Relaxed surfaces of Cs4Te2Se3S (Pm)

Miller indices refer to the conventional cell with roughly a = 8.0 Å, b = 10.4 Å, c = 4.4 Å, beta = 89.9°. A slab's termination, or an adsorbate's site, needn't be the most stable one. Unless it was free, the lattice is the bulk crystal's, which may come from another functional.

A (10-1) slab (12 Cs, 3 S, 9 Se and 6 Te atoms), relaxed in r2SCAN+rVV10 with the first 10 atoms held:
30
Lattice="9.149 0 0 0 10.3684 0 0 0 27.4332" pbc="T T F"
Te 3.688 0 12.127
Se 6.228 0 12.557
S 1.909 5.184 13.033
Cs 9.079 2.1 13.534
Cs 9.079 8.269 13.534
Cs 4.7 3.134 14.018
Cs 4.7 7.235 14.018
Se 2.761 0 14.534
Se 7.647 5.184 14.96
Te 1.05 5.184 15.306
Te 1.591 0 8.211
Se 4.062 0 8.75
S 8.832 5.184 9.191
Cs 6.858 2.254 9.423
Cs 6.858 8.114 9.423
Cs 2.4 3.114 10.11
Cs 2.4 7.254 10.11
Se 0.413 0 10.475
Se 5.377 5.184 11.004
Te 7.934 5.184 11.427
Te 5.921 0 16.097
Se 8.475 0 16.523
S 4.249 5.184 17.05
Cs 2.244 2.112 17.462
Cs 2.244 8.257 17.462
Cs 6.974 3.007 18.051
Cs 6.974 7.361 18.051
Se 5.004 0 18.483
Se 0.713 5.184 18.755
Te 3.206 5.184 19.224

A (010) slab (16 Cs, 4 S, 12 Se and 8 Te atoms), relaxed in r2SCAN+rVV10:
40
Lattice="9.0778 0 0 -4.5264 7.9365 0 0 0 37.1167" pbc="T T F"
Te 4.364 4.9 7.92
S 2.597 6.203 8.848
Se 4.04 2.58 8.866
Cs 0.37 0.213 10.147
Cs 0.127 7.623 10.233
Cs 6.362 3.899 11.178
Cs 2.107 4.011 11.378
Te 7.189 0.01 13.316
Se -0.337 2.063 13.303
Se 4.37 6.008 13.346
Te 2.622 0.028 13.387
Se -0.371 5.895 13.361
Se 4.33 1.961 13.477
Cs 2.011 4.024 15.459
Cs 6.513 3.986 15.495
Cs -4.301 7.917 16.494
Cs 0.259 7.859 16.508
Se 2.519 2.038 18.531
S 2.548 5.963 18.543
Se 7.058 2.038 18.586
Te -0.453 4.082 18.557
Te 4.086 4.082 18.56
S -1.991 5.963 18.574
Cs -4.28 7.859 20.609
Cs 0.238 7.917 20.623
Cs 1.974 3.986 21.622
Cs 6.55 4.024 21.658
Se -0.209 1.961 23.64
Te 7.161 0.028 23.729
Te 2.651 0.01 23.801
Se 4.201 2.063 23.813
Se 4.168 5.895 23.756
Se -0.169 6.008 23.77
Cs 6.646 4.011 25.739
Cs 1.823 3.899 25.938
Cs 4.666 7.623 26.884
Cs 4.909 0.213 26.969
Se -0.499 2.58 28.251
S -1.942 6.203 28.268
Te -0.175 4.9 29.196

A (10-1) slab (24 Cs, 6 S, 18 Se and 12 Te atoms), relaxed in r2SCAN+rVV10 with the first 22 atoms held:
60
Lattice="10.3684 0 0 0 18.2979 0 0 0 28.1921" pbc="T T F"
Te 0 5.461 12.127
Te 0 14.61 12.127
Se 0 2.921 12.557
Se 0 12.07 12.557
S 5.184 7.24 13.033
S 5.184 16.389 13.033
Cs 2.1 0.07 13.534
Cs 8.269 0.07 13.534
Cs 2.1 9.219 13.534
Cs 8.269 9.219 13.534
Cs 3.134 4.449 14.018
Cs 7.235 4.449 14.018
Cs 3.134 13.598 14.018
Cs 7.235 13.598 14.018
Se 0 6.388 14.534
Se 0 15.537 14.534
Se 5.184 1.502 14.96
Se 5.184 10.651 14.96
Te 5.184 8.099 15.306
Te 5.184 17.248 15.306
Te 0 3.203 16.065
Te 0 12.352 16.065
Te 0 16.685 8.19
Se 0 14.222 8.772
Se 0 6.335 8.928
S 5.184 9.531 9.147
S 5.184 0.393 9.174
Cs 2.221 2.452 9.53
Cs 8.148 2.452 9.53
Cs 2.191 11.359 9.456
Cs 8.178 11.359 9.456
Cs 3.119 15.924 10.095
Cs 7.25 15.924 10.095
Cs 3.2 6.816 10.152
Cs 7.168 6.816 10.152
Se 0 8.251 10.366
Se 0 17.938 10.421
Se 5.184 3.798 11.03
Se 5.184 12.937 10.98
Te 5.184 1.236 11.428
Te 5.184 10.39 11.401
Se 0 9.785 16.444
Se 0 0.463 16.671
S 5.184 4.897 17.018
S 5.184 13.938 17.055
Cs 2.108 6.863 17.458
Cs 8.261 6.863 17.458
Cs 2.137 15.875 17.501
Cs 8.232 15.875 17.501
Cs 3.079 2.113 18.093
Cs 7.289 2.113 18.093
Cs 3.002 11.264 18.05
Cs 7.366 11.264 18.05
Se 0 4.028 18.426
Se 0 13.163 18.48
Se 5.184 17.484 18.707
Se 5.184 8.401 18.755
Te 0 0.257 19.184
Te 5.184 5.906 19.206
Te 5.184 15.004 19.224

A (101) slab (12 Cs, 3 S, 9 Se and 6 Te atoms), relaxed in r2SCAN+rVV10 with the first 10 atoms held:
30
Lattice="9.1365 0 0 0 10.3684 0 0 0 27.5459" pbc="T T F"
Te 5.577 0 12.133
Se 3.033 0 12.554
Se 7.392 5.184 13.038
Cs 0.21 2.1 13.55
Cs 0.21 8.269 13.55
Cs 4.461 3.134 13.964
Cs 4.461 7.235 13.964
Se 6.495 0 14.539
S 1.646 5.184 15.001
Te 8.387 5.184 15.413
Te 7.716 0 8.211
Se 5.236 0 8.709
Se 0.479 5.184 9.142
Cs 2.486 2.228 9.488
Cs 2.486 8.141 9.488
Cs 6.785 3.099 10.073
Cs 6.785 7.269 10.073
Se 8.852 0 10.494
S 3.9 5.184 11.003
Te 1.502 5.184 11.485
Te 3.348 0 16.101
Se 0.79 0 16.522
Se 5.07 5.184 17.071
Cs 7.053 2.106 17.492
Cs 7.053 8.262 17.492
Cs 2.219 3.017 18.022
Cs 2.219 7.352 18.022
Se 4.258 0 18.484
S 8.615 5.184 18.748
Te 6.296 5.184 19.32

A (011) slab (12 Cs, 3 S, 9 Se and 6 Te atoms), relaxed in r2SCAN+rVV10 with the first 10 atoms held:
30
Lattice="7.9365 0 0 -0.0072 11.3183 0 0 0 28.1039" pbc="T T F"
Te 0.07 8.391 12.348
Cs 4.046 10.572 12.601
Cs 0.011 4.661 13.055
Se 2.062 7.736 13.844
Se 6.007 7.738 13.841
Se 2.102 1.868 14.321
S 6.019 1.86 14.339
Cs 4.053 4.905 15.075
Cs 0.011 10.402 15.568
Te 4.146 1.24 15.756
Te 0.064 10.087 8.19
Cs 4.124 1.173 8.455
Cs 0.017 6.411 8.981
Se 5.969 9.541 9.607
Se 2.092 9.601 9.629
Se 2.096 3.702 10.132
S 5.968 3.752 10.187
Cs 4.033 6.727 10.875
Cs 7.931 0.969 11.312
Te 4.111 3.101 11.597
Te 0.082 6.506 16.543
Cs 4.038 8.676 16.844
Cs 0.047 2.83 17.266
Se 2.052 5.871 18.048
Se 6.025 5.875 18.025
S 6.061 0.02 18.431
Se 2.123 0.038 18.581
Cs 4.066 3.134 19.199
Cs 0.007 8.528 19.656
Te 4.227 10.834 19.898

A (001) slab (12 Cs, 3 S, 9 Se and 6 Te atoms), relaxed in r2SCAN+rVV10 with the first 10 atoms held:
30
Lattice="7.9365 0 0 0 10.3684 0 0 0 28.2447" pbc="T T F"
Cs 4.053 2.1 12.729
Cs 4.053 8.269 12.729
Se 2.102 5.184 13.256
S 6.019 5.184 13.276
Te 0.077 0 13.372
Te 4.146 5.184 14.823
Se 2.069 0 15.005
Se 6.015 0 15.002
Cs 0.018 3.134 15.516
Cs 0.018 7.235 15.516
Cs 4.171 2.374 8.039
Cs 4.171 7.994 8.039
Te 0.047 0 8.714
Se 2.133 5.184 8.734
S 5.993 5.184 8.828
Se 2.15 0 10.138
Se 5.964 0 10.261
Te 4.118 5.184 10.355
Cs 0.046 3.14 10.85
Cs 0.046 7.229 10.85
Cs 4.039 2.081 17.397
Cs 4.039 8.287 17.397
Te 0.069 0 17.917
S 6.096 5.184 17.988
Se 2.09 5.184 18.059
Se 6.012 0 19.53
Te 4.21 5.184 19.475
Se 2.037 0 19.553
Cs 0.014 2.886 20.159
Cs 0.014 7.482 20.159

A (110) slab (12 Cs, 3 S, 9 Se and 6 Te atoms), relaxed in r2SCAN+rVV10 with the first 10 atoms held:
30
Lattice="4.5389 0 0 0.0125 13.0572 0 0 0 32.8203" pbc="T T F"
Cs 0.391 12.138 14.492
Cs 2.136 5.614 14.578
Se 2.661 1.978 14.903
Se 4.412 8.471 14.857
Te 2.786 9.688 16.447
Te 4.231 3.219 16.525
S 2.687 4.359 18.014
Se 4.422 10.897 18.026
Cs 2.136 0.715 18.328
Cs 0.391 7.161 18.302
Cs 0.394 7.367 8.345
Cs 2.12 0.828 8.381
Se 4.434 3.663 8.491
Se 2.629 10.225 8.6
Te 2.786 4.814 10.094
Te 4.233 11.426 10.208
Se 4.395 6.047 11.71
S 2.698 12.598 11.703
Cs 0.381 2.352 12.025
Cs 2.137 8.957 12.058
Cs 0.395 3.883 20.784
Cs 2.144 10.43 20.844
Se 4.4 0.251 21.187
Se 2.677 6.777 21.194
Te 2.801 1.495 22.811
Te 4.24 8.059 22.808
S 2.674 9.216 24.243
Se 4.457 2.672 24.383
Cs 0.423 11.93 24.511
Cs 2.134 5.535 24.564

A (111) slab (12 Cs, 3 S, 9 Se and 6 Te atoms), relaxed in r2SCAN+rVV10 with the first 12 atoms held:
30
Lattice="9.1365 0 0 2.2486 11.0927 0 0 0 28.1906" pbc="T T F"
Se 8.743 7.972 12.054
Se 7.392 2.259 12.494
Cs 4.461 0.013 12.63
Te 5.577 7.426 13.49
Se 3.033 7.276 13.884
Cs 4.461 3.846 14.088
Cs 9.347 4.96 14.068
S 1.646 1.561 14.329
Te 8.387 1.414 14.714
Cs 9.347 8.885 15.561
Se 6.495 6.571 15.74
Se 5.143 0.857 16.179
Cs 3.183 0.941 8.306
Se 9.825 3.498 8.722
Te 7.782 8.735 9.824
Se 5.251 8.744 10.042
Cs 6.907 5.05 10.327
Cs 2.501 6.278 10.283
S 3.957 3.105 10.753
Te 1.548 2.811 11.016
Cs 2.441 10.357 11.856
Cs 4.497 9.621 16.319
Te 3.258 6.004 17.237
Se 9.832 5.788 17.479
Cs 2.141 2.512 17.857
Cs 6.883 3.753 17.888
S 8.583 0.03 18.06
Te 6.206 0.093 18.375
Se 4.031 5.258 19.541
Cs 1.725 8.015 19.921

A (211) slab (16 Cs, 4 S, 12 Se and 8 Te atoms), relaxed in r2SCAN+rVV10 with the first 12 atoms held:
40
Lattice="11.3183 0 0 -3.6354 11.487 0 0 0 28.2208" pbc="T T F"
Cs 2.841 8.349 11.924
Cs 4.903 4.017 13.37
Cs -2.736 10.166 13.66
Se 7.734 1.774 13.936
Te 1.237 4.448 13.906
Se 5.915 7.504 13.954
S 1.857 2.129 14.285
Se 0.047 7.824 14.309
Te 4.751 10.801 14.353
Cs 8.75 5.234 14.534
Cs 1.02 11.355 14.796
Cs 3.083 7.023 16.243
Se 7.575 7.203 8.309
Se 3.676 1.62 8.55
Te 8.358 4.824 8.621
Cs -2.373 10.484 8.708
Cs 4.657 5.04 9.023
Cs 6.681 0.829 10.39
Cs -1.01 6.986 10.906
Se 5.977 10.197 10.935
Te 3.078 1.305 10.992
Se 7.741 4.275 11.039
Se 1.888 4.813 11.435
Te 6.54 7.735 11.442
S 0.061 10.462 11.379
Cs -0.663 2.173 11.66
Cs 10.322 1.711 16.543
Se 5.915 4.894 16.819
Te -0.563 7.488 16.813
Se 4.067 10.502 16.819
S -0.024 5.153 17.209
Se -1.751 11.034 17.196
Te 6.546 2.431 17.308
Cs 6.987 8.388 17.338
Cs 2.9 3.029 17.794
Cs 1.283 10.257 19.227
Cs 8.444 4.883 19.484
Te -2.372 10.454 19.614
Se 5.921 2.214 19.749
S -1.714 8.18 19.841

A (021) slab (16 Cs, 4 S, 12 Se and 8 Te atoms), relaxed in r2SCAN+rVV10 with the first 20 atoms held:
40
Lattice="7.9365 0 0 -0.0143 13.7808 0 0 0 28.6242" pbc="T T F"
Cs 0.011 2.213 11.605
Se 2.087 12.949 11.969
S 6.005 12.936 11.984
Te 0.07 5.982 12.056
Cs 0.003 9.918 12.318
Cs 4.046 7.986 12.955
Te 4.131 11.917 13.148
Se 2.062 4.907 13.285
Se 6.007 4.909 13.282
Cs 4.053 1.837 13.604
Cs 0.003 13.003 15.02
S 6.012 9.946 15.399
Se 2.094 9.959 15.384
Te 0.077 2.993 15.471
Cs 0.011 6.928 15.733
Cs 4.053 4.996 16.37
Te 4.139 8.927 16.563
Se 2.069 1.917 16.7
Se 6.015 1.919 16.697
Cs 4.046 12.627 17.019
Cs 0.029 5.139 8.176
Se 2.071 2.233 8.566
Te 0.063 8.918 8.599
S 6.012 2.378 8.701
Cs 7.809 13.258 8.818
Cs 4.033 11.058 9.543
Te 4.133 1.234 9.693
Se 2.078 8.003 9.829
Se 5.968 7.989 9.79
Cs 4.017 4.879 10.133
Cs 0.024 9.953 18.5
S 6.051 6.871 18.755
Se 2.117 6.853 18.904
Te 0.068 13.65 18.956
Cs 0.011 3.881 19.103
Cs 3.999 1.658 19.898
Te 4.225 5.97 20.01
Se 2.072 12.512 20.053
Se 5.985 12.569 20.08
Cs 4.063 9.655 20.499
